Relaxed crystal structures

P3NO9 (Cc), relaxed in HSE06:
{"group": "Cc", "cell": {"a": 7.354, "b": 25.844, "c": 5.069, "beta": 136.42}, "sites": [["P", "4a", 0, 0.8724, 0], ["P", "4a", 0.7329, 0.9712, 0.8685], ["P", "4a", 0.7654, 0.7785, -0.0635], ["O", "4a", 0.8872, 0.9193, 0.0579], ["O", "4a", 0.7628, 0.8306, 0.7726], ["O", "4a", 0.4485, 0.9668, 0.5695], ["O", "4a", 0.7778, 0.7834, 0.2334], ["O", "4a", 0.8562, 0.002, 0.2429], ["O", "4a", 0.5039, 0.7523, 0.5498], ["O", "4a", 0.2347, 0.851, 0.3797], ["O", "4a", 1.0092, 0.8899, 0.7317], ["N", "4a", 0.3584, 0.8586, 0.9205], ["O", "4a", 0.4897, 0.8911, 0.0529]]}

In(NO3)3 (R-3c), relaxed in HSE06:
{"group": "R-3c", "cell": {"a": 9.16, "c": 19.11}, "sites": [["In", "6b", 0, 0, 0], ["N", "18e", 0.5054, 0, 0.25], ["O", "18e", 0.375, 0, 0.25], ["O", "36f", 0.6426, 0.1234, 0.2712]]}

Rh(NO3)3 (R-3c), relaxed in HSE06:
{"group": "R-3c", "cell": {"a": 8.709, "c": 18.171}, "sites": [["Rh", "6b", 0, 0, 0], ["N", "18e", 0.494, 0, 0.25], ["O", "18e", 0.3578, 0, 0.25], ["O", "36f", 0.6413, 0.1286, 0.272]]}

Tl(NO3)3 (R-3c), relaxed in HSE06:
{"group": "R-3c", "cell": {"a": 9.266, "c": 19.488}, "sites": [["Tl", "6b", 0, 0, 0], ["N", "18e", 0.5232, 0, 0.25], ["O", "18e", 0.3942, 0, 0.25], ["O", "36f", 0.659, 0.1217, 0.271]]}

SrS3O9 (C2), relaxed in HSE06:
{"group": "C2", "cell": {"a": 10.294, "b": 8.888, "c": 5.779, "beta": 118.13}, "sites": [["Sr", "2a", 0, 0, 0], ["S", "2b", 0, 0.6807, 0.5], ["S", "4c", 0.1573, 0.2311, 0.627], ["O", "2b", 0, 0.3191, 0.5], ["O", "4c", 0.0226, 0.7654, 0.7264], ["O", "4c", 0.1511, 0.1233, 0.8081], ["O", "4c", 0.1673, 0.1632, 0.4085], ["O", "4c", 0.2434, 0.8544, 0.2542]]}

BaS3O9 (C2), relaxed in HSE06:
{"group": "C2", "cell": {"a": 10.349, "b": 9.274, "c": 6.044, "beta": 117.05}, "sites": [["Ba", "2a", 0, 0, 0], ["S", "2b", 0, 0.6767, 0.5], ["S", "4c", 0.1557, 0.2319, 0.616], ["O", "2b", 0, 0.3154, 0.5], ["O", "4c", 0.0307, 0.7575, 0.7201], ["O", "4c", 0.1484, 0.1242, 0.7821], ["O", "4c", 0.1692, 0.1725, 0.4064], ["O", "4c", 0.2476, 0.8499, 0.2647]]}

BaS3O9 (Imm2), relaxed in HSE06:
{"group": "Imm2", "cell": {"a": 6.08, "b": 9.394, "c": 9.249}, "sites": [["Ba", "2a", 0, 0, 0], ["S", "2b", 0, 0.5, 0.1733], ["S", "4d", 0, 0.3465, 0.7322], ["O", "2b", 0, 0.5, 0.8148], ["O", "4c", 0.2998, 0, 0.7545], ["O", "4d", 0, 0.2519, 0.8542], ["O", "8e", 0.1989, 0.343, 0.6471]]}

BaS3O9 (P2/c), relaxed in HSE06:
{"group": "P2/c", "cell": {"a": 5.97, "b": 9.434, "c": 9.78, "beta": 109.48}, "sites": [["Ba", "2e", 0, 0.9706, 0.25], ["S", "2f", 0.5, 0.6749, 0.25], ["O", "2f", 0.5, 0.2861, 0.25], ["S", "4g", 0.5713, 0.2052, 0.4056], ["O", "4g", 0.7803, 0.1197, 0.4188], ["O", "4g", 0.3661, 0.1205, 0.3983], ["O", "4g", 0.6166, 0.3213, 0.505], ["O", "4g", 0.7141, 0.756, 0.3088]]}
